Relaxed point defects in SiHfO4 (I41/a)

Each is one defect in a periodic cell, named by the atoms that it adds and removes. Nearby atoms may have rearranged, and its site needn't be the most stable one. Unless it was free, the lattice is the bulk crystal's, which may come from another functional.

One interstitial Au atom (AuHf18O72Si18, charge +3), loosely relaxed in r2SCAN:
109
Lattice="0 0 -10.4608 -7.0798 -7.0798 -5.2304 -7.0798 7.0798 -5.2304" pbc="T T T"
O -13.447 -0.037 -18.795
O -11.076 0 -17.854
Hf -9.508 -1.17 -17.123
Hf -9.366 3.615 -17.115
Si -11.797 1.167 -16.952
O -8.366 -4.269 -16.187
O -10.58 -2.804 -16.224
O -8.31 0.3 -16.209
O -13.056 0.455 -16.158
O -10.541 2.032 -16.218
O -8.304 5.179 -16.232
O -10.786 -0.422 -15.405
O -8.043 2.778 -15.422
O -8.355 -1.948 -15.12
Si -6.816 -1.378 -14.594
Si -11.977 -1.162 -14.483
Si -7.09 -5.883 -14.385
Hf -9.498 -3.664 -14.43
Au -9.618 2.191 -14.396
Si -6.991 3.569 -14.373
Hf -9.353 -0.512 -14.001
O -10.929 -2.195 -13.7
O -7.828 -4.636 -13.583
O -6.25 -2.487 -13.55
O -7.494 -0.124 -13.609
O -12.545 0.069 -13.568
O -6.337 2.307 -13.556
O -7.862 4.747 -13.627
O -11.331 2.371 -13.493
O -3.931 -2.397 -12.587
O -8.71 -2.283 -12.585
O -3.95 2.333 -12.619
O -8.773 2.395 -12.602
O -5.51 4.777 -12.601
O -5.445 -4.674 -12.544
O -5.365 0.092 -12.518
O -10.113 -0.052 -12.267
Hf -7.051 -3.531 -11.807
Hf -6.997 1.16 -11.791
Hf -2.365 1.169 -11.796
Si -4.728 3.546 -11.807
Hf -7.119 5.923 -11.795
Si -4.676 -1.182 -11.747
Hf -11.844 1.165 -11.704
Si -9.51 3.628 -11.694
Si -9.333 -1.369 -11.34
O -8.206 -5.092 -10.982
O -5.949 2.785 -10.987
O -8.218 4.305 -10.97
O -10.772 -1.977 -10.884
O -5.902 -1.93 -10.923
O -3.44 -0.45 -10.937
O -12.96 -0.411 -10.94
O -8.094 -0.388 -10.881
O -10.738 2.819 -10.949
O -8.425 -2.615 -10.1
O -6.074 -4.2 -9.959
O -1.236 0.465 -9.982
O -3.507 1.896 -10.01
O -8.25 1.953 -10.035
O -6.059 5.123 -10.012
O -3.528 -2.776 -9.91
O -10.689 0.439 -9.932
O -5.95 0.478 -9.949
Hf -7.116 -5.87 -9.157
Si -9.504 -3.515 -9.162
Si -4.878 -3.405 -9.168
Hf -2.351 -1.133 -9.165
Si -9.441 1.199 -9.174
Hf -7.09 3.499 -9.195
Hf -11.856 -1.15 -9.146
Hf -7.066 -1.077 -9.108
Si -4.725 1.205 -9.14
O -8.666 -4.693 -8.384
O -10.25 -2.287 -8.352
O -8.71 -0.031 -8.362
O -5.408 2.501 -8.378
O -8.654 4.692 -8.376
O -5.527 -2.228 -8.275
O -3.972 -0.018 -8.337
O -10.157 2.434 -8.348
O -7.888 -2.297 -7.391
O -6.332 0.004 -7.363
O -1.614 -0.015 -7.381
O -7.812 2.385 -7.413
O -3.103 2.453 -7.377
O -6.286 4.701 -7.381
O -6.357 -4.72 -7.283
O -3.133 -2.268 -7.348
Hf -4.687 -1.092 -6.558
Si -2.342 1.221 -6.556
Si -7.07 5.922 -6.575
Si -7.152 -3.501 -6.534
Si -7.125 1.185 -6.485
Hf -4.761 3.517 -6.518
O -3.546 0.457 -5.739
O -5.819 1.911 -5.746
O -6.064 -2.629 -5.593
O -3.553 -1.956 -4.759
O -5.672 -0.42 -4.776
O -1.129 -0.395 -4.768
O -5.845 -5.134 -4.717
O -3.602 2.774 -4.75
O -5.818 4.298 -4.749
Si -2.346 -1.161 -3.959
Hf -4.667 -3.579 -3.896
Hf -4.68 1.201 -3.918
O -3.08 0.062 -3.128
O -0.737 0.083 -2.146

One interstitial Au atom (AuHf18O72Si18, charge +1), loosely relaxed in r2SCAN:
109
Lattice="0 0 -10.4608 -7.0798 -7.0798 -5.2304 -7.0798 7.0798 -5.2304" pbc="T T T"
O -13.392 -0.037 -18.814
O -11.001 -0.151 -17.878
Si -11.791 1.071 -17.195
Hf -9.387 -1.228 -17.031
Hf -9.328 3.562 -17.003
O -12.999 0.411 -16.266
O -10.537 1.88 -16.293
O -8.312 -4.269 -16.221
O -10.562 -2.79 -16.202
O -8.309 0.412 -16.2
O -8.252 5.192 -16.207
O -8.28 -1.941 -15.23
O -10.538 -0.433 -15.191
O -8.299 2.748 -15.175
Si -7.02 -5.841 -14.375
Hf -9.478 -3.522 -14.414
Si -11.79 -1.162 -14.384
Si -7.056 -1.226 -14.388
Si -7.09 3.522 -14.356
Hf -9.335 1.061 -14.332
O -7.851 -4.649 -13.593
O -11.08 -2.438 -13.613
O -6.312 -2.436 -13.566
O -7.761 0.022 -13.577
O -12.527 0.084 -13.582
O -6.314 2.3 -13.557
O -7.827 4.78 -13.562
O -10.849 2.293 -13.405
O -5.499 -4.746 -12.696
O -8.733 -2.367 -12.645
O -5.425 0.034 -12.58
O -3.999 2.302 -12.567
O -5.494 4.759 -12.579
O -3.944 -2.469 -12.498
O -10.142 -0.003 -12.545
O -8.581 2.267 -12.511
Hf -7.252 -3.489 -11.804
Si -4.688 -1.187 -11.757
Hf -2.378 1.216 -11.788
Si -4.727 3.546 -11.765
Hf -11.755 1.119 -11.746
Hf -7.003 1.135 -11.732
Hf -7.063 5.895 -11.749
Si -9.435 -1.237 -11.632
Si -9.321 3.389 -11.585
O -8.253 -5.163 -10.994
O -10.824 -1.923 -11.014
O -5.957 -1.917 -10.985
O -12.938 -0.415 -10.967
O -8.16 -0.397 -10.963
O -3.453 -0.43 -10.953
O -10.632 2.73 -10.864
O -5.934 2.79 -10.925
O -8.17 4.307 -10.901
Au -5.106 -4.313 -10.212
O -8.615 -2.566 -10.185
O -10.624 0.356 -9.964
O -1.149 0.51 -10.012
O -3.48 1.914 -9.964
O -8.219 1.964 -9.964
O -5.942 5.177 -9.975
O -5.918 0.38 -9.933
O -3.183 -2.698 -9.793
O -6.839 -3.785 -9.642
Si -9.54 -3.529 -9.188
Hf -7.033 -1.332 -9.189
Hf -11.828 -1.235 -9.184
Hf -2.181 -1.008 -9.193
Hf -7.16 -5.833 -9.116
Si -9.402 1.13 -9.148
Si -4.699 1.15 -9.133
Hf -7.028 3.549 -9.146
Si -4.029 -3.188 -8.486
O -8.783 -4.744 -8.362
O -8.624 -0.096 -8.361
O -10.239 -2.337 -8.311
O -3.89 -0.033 -8.305
O -10.173 2.344 -8.318
O -5.468 2.378 -8.334
O -8.68 4.665 -8.327
O -5.298 -2.208 -8.22
O -7.779 -2.36 -7.417
O -3.118 2.421 -7.359
O -6.325 4.685 -7.381
O -6.285 -4.8 -7.326
O -3.103 -2.493 -7.261
O -6.313 -0.073 -7.332
O -1.602 -0.069 -7.345
O -7.8 2.408 -7.348
Si -2.389 1.17 -6.57
Hf -4.755 3.517 -6.553
Si -7.053 5.937 -6.589
Si -7.041 -3.566 -6.54
Si -7.073 1.157 -6.545
Hf -4.748 -1.115 -6.443
O -5.828 -2.797 -5.714
O -3.581 0.436 -5.705
O -5.856 1.897 -5.719
O -5.802 -5.139 -4.749
O -3.568 -1.934 -4.706
O -5.83 -0.451 -4.721
O -1.122 -0.418 -4.726
O -3.673 2.788 -4.747
O -5.89 4.269 -4.743
Hf -4.679 -3.56 -3.905
Si -2.339 -1.17 -3.907
Hf -4.73 1.185 -3.906
O -3.108 0.043 -3.098
O -0.754 0.084 -2.146

One interstitial Au atom (AuHf18O72Si18, charge -1), loosely relaxed in r2SCAN:
109
Lattice="0 0 -10.4608 -7.0798 -7.0798 -5.2304 -7.0798 7.0798 -5.2304" pbc="T T T"
O -13.399 -0.064 -18.809
O -11.061 -0.092 -17.851
Hf -9.338 3.507 -17.172
Hf -9.435 -1.189 -17.038
Si -11.774 1.152 -17.028
O -10.487 1.842 -16.278
O -8.236 5.129 -16.26
O -8.256 -4.24 -16.221
O -10.554 -2.793 -16.203
O -13.003 0.427 -16.188
O -8.282 0.38 -16.198
O -8.003 2.642 -15.268
O -8.328 -1.9 -15.177
O -10.585 -0.462 -15.211
Au -9.867 3.697 -14.652
Si -7.012 -5.885 -14.388
Hf -9.402 -3.538 -14.428
Si -11.799 -1.234 -14.396
Si -7.053 -1.234 -14.373
Hf -9.424 1.036 -14.385
Si -6.95 3.527 -14.356
O -7.822 -4.689 -13.6
O -11.038 -2.458 -13.611
O -6.333 -2.49 -13.614
O -12.586 -0.06 -13.569
O -11.24 2.113 -13.603
O -7.756 4.765 -13.59
O -7.771 0.019 -13.549
O -6.243 2.295 -13.511
O -5.465 -4.708 -12.591
O -8.718 -2.422 -12.615
O -10.182 -0.011 -12.641
O -8.71 2.297 -12.597
O -3.901 2.315 -12.581
O -5.457 4.745 -12.591
O -5.371 0.043 -12.473
O -3.991 -2.464 -12.371
Hf -7.138 -3.573 -11.817
Si -9.437 -1.205 -11.771
Hf -11.793 1.149 -11.79
Hf -7.028 1.13 -11.774
Hf -2.275 1.211 -11.793
Si -4.689 3.526 -11.784
Hf -7.051 5.879 -11.79
Si -9.421 3.52 -11.715
Si -4.774 -1.253 -11.467
O -6.403 -1.817 -11.293
O -10.674 -1.951 -10.981
O -12.908 -0.463 -10.982
O -3.362 -0.382 -10.958
O -10.675 2.775 -10.964
O -5.903 2.768 -10.96
O -8.159 4.265 -10.969
O -8.22 -5.192 -10.938
O -8.309 -0.359 -10.931
O -6.074 -4.235 -9.988
O -8.268 -2.781 -9.986
O -10.658 0.406 -9.994
O -5.952 0.461 -9.967
O -1.128 0.474 -10.027
O -8.19 1.943 -10.002
O -3.445 1.925 -9.959
O -5.933 5.12 -10.012
O -4.874 -1.8 -9.782
Hf -7.062 -5.939 -9.163
Si -9.447 -3.556 -9.151
Hf -11.777 -1.181 -9.182
Hf -7.034 -1.238 -9.217
Hf -2.344 -0.926 -9.156
Si -9.401 1.14 -9.212
Si -4.704 1.202 -9.162
Hf -7.028 3.51 -9.194
Si -4.952 -3.435 -9.109
O -8.65 -4.77 -8.363
O -10.217 -2.326 -8.364
O -8.66 -0.066 -8.373
O -10.159 2.376 -8.394
O -5.435 2.423 -8.361
O -8.663 4.644 -8.389
O -3.961 0.042 -8.264
O -5.753 -2.657 -7.894
O -1.584 -0.027 -7.365
O -7.759 2.338 -7.418
O -6.295 4.622 -7.388
O -6.385 -4.926 -7.279
O -7.927 -2.305 -7.347
O -6.313 -0.118 -7.337
O -3.085 2.402 -7.329
O -3.105 -2.256 -7.194
Si -6.98 -3.495 -6.643
Si -7.034 5.878 -6.599
Si -7.04 1.141 -6.53
Si -2.368 1.163 -6.516
Hf -4.691 3.503 -6.548
Hf -4.736 -1.207 -6.437
O -5.76 1.863 -5.766
O -3.55 0.375 -5.683
O -5.878 -2.798 -5.592
O -1.102 -0.469 -4.763
O -5.775 -5.181 -4.72
O -5.823 -0.442 -4.685
O -3.574 2.745 -4.726
O -5.754 4.254 -4.738
O -3.598 -1.954 -4.639
Hf -4.73 -3.569 -3.889
Si -2.334 -1.175 -3.92
Hf -4.667 1.137 -3.865
O -3.052 0.061 -3.116
O -0.744 0.003 -2.177

One interstitial Au atom (AuHf18O72Si18, charge -3), loosely relaxed in r2SCAN:
109
Lattice="0 0 -10.4608 -7.0798 -7.0798 -5.2304 -7.0798 7.0798 -5.2304" pbc="T T T"
O -13.387 -0.059 -18.806
O -11.06 -0.075 -17.839
Hf -9.32 3.566 -17.104
Hf -9.446 -1.17 -17.015
Si -11.764 1.171 -17.007
O -10.481 1.876 -16.279
O -8.211 5.173 -16.281
O -8.286 -4.2 -16.202
O -10.563 -2.784 -16.204
O -12.989 0.443 -16.159
O -8.287 0.388 -16.173
O -7.966 2.693 -15.307
O -8.334 -1.893 -15.168
O -10.635 -0.467 -15.209
Au -9.802 3.609 -14.472
Si -7.023 -5.89 -14.381
Hf -9.397 -3.541 -14.423
Si -11.819 -1.281 -14.411
Si -7.042 -1.238 -14.374
Si -6.914 3.539 -14.375
Hf -9.432 1.037 -14.333
O -11.605 1.897 -13.754
O -7.813 -4.672 -13.598
O -11.043 -2.488 -13.619
O -6.323 -2.491 -13.605
O -7.722 4.781 -13.621
O -12.679 -0.242 -13.49
O -7.747 -0.029 -13.515
O -6.224 2.301 -13.53
O -5.463 -4.703 -12.585
O -8.724 -2.422 -12.602
O -10.222 -0.037 -12.634
O -3.885 2.322 -12.58
O -5.454 4.744 -12.594
O -5.321 0.022 -12.5
O -3.986 -2.457 -12.389
O -8.618 2.015 -12.431
Si -9.457 3.48 -12.037
Hf -7.126 -3.555 -11.815
Si -9.441 -1.2 -11.761
Hf -11.823 1.152 -11.795
Hf -2.24 1.221 -11.799
Si -4.691 3.522 -11.786
Hf -7.098 5.851 -11.8
Hf -6.996 1.065 -11.75
Si -4.746 -1.261 -11.466
O -6.381 -1.788 -11.272
O -10.717 2.81 -11.129
O -8.202 4.207 -11.1
O -10.676 -1.95 -10.976
O -12.908 -0.461 -10.96
O -3.358 -0.355 -10.98
O -5.886 2.741 -10.961
O -8.204 -5.171 -10.935
O -8.319 -0.384 -10.895
O -6.105 -4.144 -10.027
O -8.274 -2.764 -9.976
O -10.655 0.427 -9.992
O -5.931 0.434 -9.953
O -1.14 0.496 -10.026
O -3.451 1.944 -9.959
O -5.951 5.081 -10.04
O -8.146 1.903 -9.943
O -4.788 -1.824 -9.776
Hf -7.017 -1.253 -9.191
Hf -11.771 -1.167 -9.176
Hf -2.427 -0.941 -9.183
Si -9.394 1.143 -9.194
Si -4.714 1.23 -9.167
Hf -7.071 3.491 -9.219
Hf -6.951 -5.907 -9.147
Si -9.44 -3.554 -9.144
Si -4.905 -3.496 -9.092
O -8.627 -4.757 -8.364
O -10.216 -2.322 -8.356
O -8.681 -0.079 -8.35
O -10.162 2.401 -8.428
O -5.456 2.436 -8.369
O -8.652 4.663 -8.413
O -3.987 0.094 -8.253
O -5.746 -2.681 -7.898
O -1.552 0.022 -7.391
O -7.782 2.335 -7.41
O -6.306 4.566 -7.364
O -7.925 -2.283 -7.335
O -6.341 -0.103 -7.34
O -3.077 2.409 -7.325
O -6.452 -4.93 -7.203
O -3.088 -1.998 -7.154
Si -6.991 -3.47 -6.622
Hf -4.69 3.499 -6.551
Si -6.999 5.894 -6.648
Si -7.057 1.155 -6.522
Si -2.343 1.174 -6.514
Hf -4.732 -1.169 -6.442
O -5.752 1.862 -5.778
O -3.532 0.405 -5.67
O -5.902 -2.767 -5.576
O -1.08 -0.47 -4.788
O -5.779 -5.172 -4.707
O -5.826 -0.42 -4.676
O -3.566 2.752 -4.719
O -5.713 4.262 -4.741
O -3.614 -1.936 -4.625
Si -2.322 -1.162 -3.952
Hf -4.712 -3.557 -3.902
Hf -4.653 1.133 -3.856
O -3.022 0.075 -3.131
O -0.746 0.024 -2.185

One interstitial Au atom (AuHf18O72Si18, charge -2, atomic moments summing to 0.9 μB), loosely relaxed in r2SCAN:
109
Lattice="0 0 -10.4608 -7.0798 -7.0798 -5.2304 -7.0798 7.0798 -5.2304" pbc="T T T"
O -13.407 -0.071 -18.82
O -11.074 -0.099 -17.878
Hf -9.34 3.494 -17.162
Hf -9.448 -1.176 -17.027
Si -11.789 1.139 -17.049
O -10.506 1.833 -16.327
O -8.244 5.129 -16.278
O -8.272 -4.213 -16.205
O -10.552 -2.805 -16.202
O -13.025 0.426 -16.209
O -8.289 0.379 -16.203
O -10.641 -0.467 -15.268
O -7.909 2.651 -15.335
O -8.333 -1.885 -15.162
Au -9.777 3.677 -14.623
Si -7.027 -5.893 -14.395
Hf -9.4 -3.533 -14.424
Si -11.808 -1.236 -14.415
Si -7.062 -1.214 -14.351
Hf -9.45 1.066 -14.406
Si -6.918 3.526 -14.366
O -7.827 -4.693 -13.599
O -11.037 -2.451 -13.617
O -6.333 -2.482 -13.608
O -12.609 -0.083 -13.576
O -7.728 4.741 -13.582
O -7.746 0.031 -13.517
O -11.352 2.116 -13.54
O -6.224 2.295 -13.512
O -5.478 -4.711 -12.606
O -8.714 -2.421 -12.607
O -10.206 -0.01 -12.638
O -8.706 2.295 -12.564
O -3.895 2.31 -12.575
O -5.445 4.745 -12.588
O -5.367 0.033 -12.47
O -3.988 -2.469 -12.37
Hf -7.127 -3.57 -11.809
Si -9.44 -1.191 -11.783
Hf -7.039 1.12 -11.779
Hf -11.808 1.153 -11.786
Hf -2.252 1.217 -11.793
Si -4.688 3.52 -11.783
Hf -7.065 5.869 -11.803
Si -9.432 3.522 -11.711
Si -4.76 -1.256 -11.462
O -6.381 -1.825 -11.258
O -10.661 -1.953 -10.98
O -12.911 -0.471 -10.988
O -3.363 -0.353 -10.984
O -10.681 2.78 -10.952
O -5.904 2.762 -10.961
O -8.173 4.269 -10.961
O -8.216 -5.185 -10.938
O -8.308 -0.364 -10.932
O -1.124 0.476 -10.052
O -6.045 -4.226 -9.996
O -8.254 -2.783 -9.973
O -10.656 0.408 -9.996
O -5.952 0.456 -9.959
O -8.185 1.936 -9.996
O -5.944 5.107 -10.019
O -3.446 1.922 -9.944
O -4.788 -1.803 -9.783
Hf -7.048 -5.931 -9.167
Si -9.442 -3.553 -9.152
Hf -11.77 -1.176 -9.189
Hf -7.017 -1.245 -9.193
Hf -2.422 -0.916 -9.178
Si -9.399 1.137 -9.211
Si -4.716 1.213 -9.154
Hf -7.04 3.509 -9.194
Si -4.881 -3.474 -9.093
O -8.651 -4.769 -8.364
O -10.213 -2.328 -8.364
O -8.665 -0.076 -8.376
O -10.159 2.378 -8.403
O -5.439 2.44 -8.364
O -8.665 4.642 -8.392
O -4.004 0.059 -8.232
O -5.748 -2.655 -7.919
O -1.59 -0.031 -7.367
O -7.761 2.331 -7.431
O -6.297 4.614 -7.386
O -6.439 -4.934 -7.252
O -7.924 -2.294 -7.337
O -6.33 -0.114 -7.322
O -3.083 2.402 -7.323
O -3.118 -2.254 -7.185
Si -6.989 -3.487 -6.637
Hf -4.683 3.509 -6.551
Si -7.039 5.875 -6.608
Si -7.045 1.158 -6.506
Si -2.361 1.161 -6.515
Hf -4.744 -1.196 -6.436
O -5.721 1.853 -5.785
O -3.538 0.371 -5.675
O -5.877 -2.797 -5.598
O -1.101 -0.465 -4.765
O -5.784 -5.179 -4.716
O -5.829 -0.438 -4.682
O -3.566 2.743 -4.724
O -5.721 4.256 -4.74
O -3.603 -1.948 -4.632
Hf -4.73 -3.568 -3.887
Si -2.33 -1.174 -3.921
Hf -4.658 1.13 -3.859
O -3.048 0.061 -3.117
O -0.748 -0.003 -2.192

One interstitial Au atom (AuHf18O72Si18, atomic moments summing to 0.9 μB), loosely relaxed in r2SCAN:
109
Lattice="0 0 -10.4608 -7.0798 -7.0798 -5.2304 -7.0798 7.0798 -5.2304" pbc="T T T"
O -13.42 -0.065 -18.84
O -11.006 -0.127 -17.892
Si -11.721 1.123 -17.143
Hf -9.399 -1.208 -17.029
Hf -9.333 3.548 -17.005
O -10.373 1.855 -16.362
O -12.981 0.386 -16.316
O -8.309 -4.269 -16.197
O -10.557 -2.789 -16.201
O -8.263 0.383 -16.189
O -8.245 5.189 -16.193
O -8.282 -1.942 -15.217
O -10.553 -0.423 -15.192
O -8.284 2.748 -15.171
Si -7.022 -5.852 -14.38
Hf -9.462 -3.518 -14.395
Si -11.797 -1.162 -14.375
Si -7.05 -1.222 -14.388
Si -7.082 3.52 -14.352
Hf -9.328 1.065 -14.349
O -7.834 -4.664 -13.573
O -11.078 -2.445 -13.622
O -6.302 -2.435 -13.571
O -7.751 0.031 -13.585
O -12.544 0.058 -13.552
O -6.306 2.299 -13.557
O -7.83 4.769 -13.556
O -10.829 2.286 -13.4
O -5.455 -4.73 -12.699
O -8.714 -2.387 -12.649
O -5.419 0.024 -12.585
O -4.018 2.291 -12.55
O -5.493 4.757 -12.576
O -3.927 -2.461 -12.526
O -10.126 -0.021 -12.539
O -8.572 2.267 -12.518
Hf -7.18 -3.501 -11.781
Si -4.673 -1.195 -11.768
Hf -11.744 1.101 -11.754
Hf -2.392 1.221 -11.767
Si -4.726 3.55 -11.757
Hf -7.055 5.907 -11.752
Hf -6.994 1.133 -11.733
Si -9.422 -1.274 -11.605
Si -9.332 3.403 -11.625
O -8.257 -5.145 -10.964
O -10.881 -1.907 -11.048
O -5.92 -1.944 -10.99
O -12.953 -0.404 -10.957
O -8.133 -0.389 -10.987
O -3.444 -0.434 -10.958
O -10.631 2.733 -10.889
O -5.937 2.799 -10.918
O -8.184 4.305 -10.913
O -8.73 -2.465 -10.241
Au -5.23 -4.504 -10.077
O -10.609 0.353 -9.975
O -1.174 0.512 -10
O -8.194 1.948 -9.964
O -3.48 1.918 -9.959
O -5.946 5.174 -9.97
O -5.9 0.368 -9.947
O -3.214 -2.713 -9.838
O -7.024 -3.596 -9.558
Si -9.54 -3.502 -9.198
Hf -7.042 -1.38 -9.206
Hf -11.836 -1.22 -9.182
Hf -2.183 -1.033 -9.195
Si -9.388 1.128 -9.154
Hf -7.229 -5.803 -9.073
Si -4.699 1.143 -9.135
Hf -7.034 3.543 -9.149
Si -4.07 -3.206 -8.544
O -8.625 -0.1 -8.359
O -10.153 2.367 -8.362
O -8.833 -4.725 -8.326
O -10.251 -2.329 -8.301
O -3.88 -0.038 -8.312
O -5.465 2.374 -8.338
O -8.668 4.672 -8.335
O -5.304 -2.197 -8.22
O -7.795 -2.338 -7.377
O -7.791 2.401 -7.351
O -3.114 2.422 -7.354
O -6.331 4.681 -7.375
O -6.299 -4.796 -7.307
O -3.114 -2.496 -7.313
O -6.292 -0.066 -7.341
O -1.604 -0.068 -7.337
Si -2.379 1.178 -6.564
Hf -4.761 3.519 -6.556
Si -7.056 5.936 -6.585
Si -7.048 -3.556 -6.525
Hf -4.742 -1.115 -6.455
Si -7.06 1.153 -6.55
O -5.825 -2.794 -5.712
O -3.578 0.444 -5.709
O -5.85 1.898 -5.716
O -5.799 -5.146 -4.745
O -3.556 -1.935 -4.728
O -5.814 -0.456 -4.721
O -1.119 -0.414 -4.726
O -3.672 2.797 -4.745
O -5.887 4.271 -4.735
Hf -4.67 -3.564 -3.913
Si -2.335 -1.174 -3.916
Hf -4.725 1.183 -3.907
O -3.105 0.043 -3.108
O -0.772 0.086 -2.124

One interstitial Au atom (AuHf18O72Si18, charge +2, atomic moments summing to 0.9 μB), loosely relaxed in r2SCAN:
109
Lattice="0 0 -10.4608 -7.0798 -7.0798 -5.2304 -7.0798 7.0798 -5.2304" pbc="T T T"
O -13.355 0.014 -18.775
O -10.987 -0.162 -17.886
Si -11.798 1.048 -17.218
Hf -9.383 -1.234 -17.032
Hf -9.324 3.569 -17.022
O -10.498 1.858 -16.331
O -8.315 -4.27 -16.213
O -10.565 -2.79 -16.2
O -12.986 0.417 -16.243
O -8.295 0.411 -16.201
O -8.253 5.189 -16.207
O -8.288 -1.94 -15.227
O -10.536 -0.426 -15.195
O -8.295 2.764 -15.195
Si -7.026 -5.831 -14.363
Hf -9.481 -3.527 -14.416
Si -11.788 -1.154 -14.388
Si -7.056 -1.23 -14.392
Hf -9.317 1.067 -14.374
Si -7.086 3.535 -14.368
O -7.847 -4.638 -13.578
O -11.075 -2.424 -13.609
O -7.773 0.018 -13.582
O -12.536 0.083 -13.577
O -6.329 2.302 -13.562
O -7.814 4.8 -13.575
O -6.323 -2.428 -13.547
O -10.922 2.333 -13.508
O -5.495 -4.686 -12.582
O -8.743 -2.361 -12.639
O -10.163 0.037 -12.572
O -5.444 0.021 -12.565
O -8.625 2.258 -12.55
O -4.003 2.303 -12.573
O -5.492 4.761 -12.58
O -3.933 -2.457 -12.506
Hf -7.272 -3.494 -11.792
Hf -2.39 1.218 -11.781
Si -4.73 3.546 -11.765
Hf -7.063 5.897 -11.754
Si -9.455 -1.191 -11.691
Si -4.687 -1.194 -11.746
Hf -11.795 1.118 -11.737
Hf -7.011 1.137 -11.746
Si -9.3 3.35 -11.541
O -8.26 -5.179 -10.982
O -10.779 -1.922 -11.003
O -12.943 -0.418 -10.955
O -8.167 -0.417 -10.978
O -3.456 -0.421 -10.952
O -5.926 -1.969 -10.949
O -10.67 2.728 -10.902
O -5.938 2.786 -10.929
O -8.149 4.303 -10.91
Au -5.021 -4.403 -10.165
O -8.533 -2.632 -10.136
O -10.64 0.361 -9.977
O -1.132 0.511 -10.009
O -3.483 1.913 -9.967
O -8.276 1.994 -10.019
O -5.939 5.177 -9.976
O -5.938 0.386 -9.936
O -3.202 -2.676 -9.791
O -6.776 -3.881 -9.65
Si -9.525 -3.542 -9.177
Hf -7.039 -1.31 -9.178
Hf -11.812 -1.235 -9.18
Hf -2.178 -0.991 -9.2
Si -9.423 1.136 -9.162
Hf -7.018 3.553 -9.152
Hf -7.188 -5.883 -9.106
Si -4.703 1.145 -9.138
Si -3.984 -3.11 -8.443
O -8.621 -0.076 -8.379
O -8.775 -4.758 -8.346
O -10.227 -2.34 -8.315
O -3.9 -0.043 -8.31
O -10.203 2.345 -8.337
O -5.464 2.38 -8.34
O -8.677 4.658 -8.333
O -5.308 -2.225 -8.21
O -7.777 -2.358 -7.415
O -1.599 -0.064 -7.354
O -7.81 2.4 -7.375
O -3.117 2.42 -7.359
O -6.323 4.681 -7.38
O -6.295 -4.806 -7.31
O -6.315 -0.072 -7.337
O -3.073 -2.492 -7.233
Si -7.07 1.166 -6.558
Si -2.393 1.166 -6.57
Hf -4.743 3.518 -6.555
Si -7.054 5.928 -6.586
Si -7.045 -3.563 -6.532
Hf -4.761 -1.109 -6.435
O -5.842 -2.788 -5.697
O -3.585 0.431 -5.707
O -5.857 1.906 -5.726
O -5.797 -5.127 -4.71
O -3.572 -1.946 -4.707
O -5.832 -0.444 -4.717
O -1.138 -0.434 -4.73
O -3.661 2.786 -4.743
O -5.873 4.272 -4.746
Hf -4.694 -3.536 -3.897
Si -2.353 -1.179 -3.9
Hf -4.732 1.189 -3.906
O -3.116 0.044 -3.1
O -0.765 0.071 -2.142
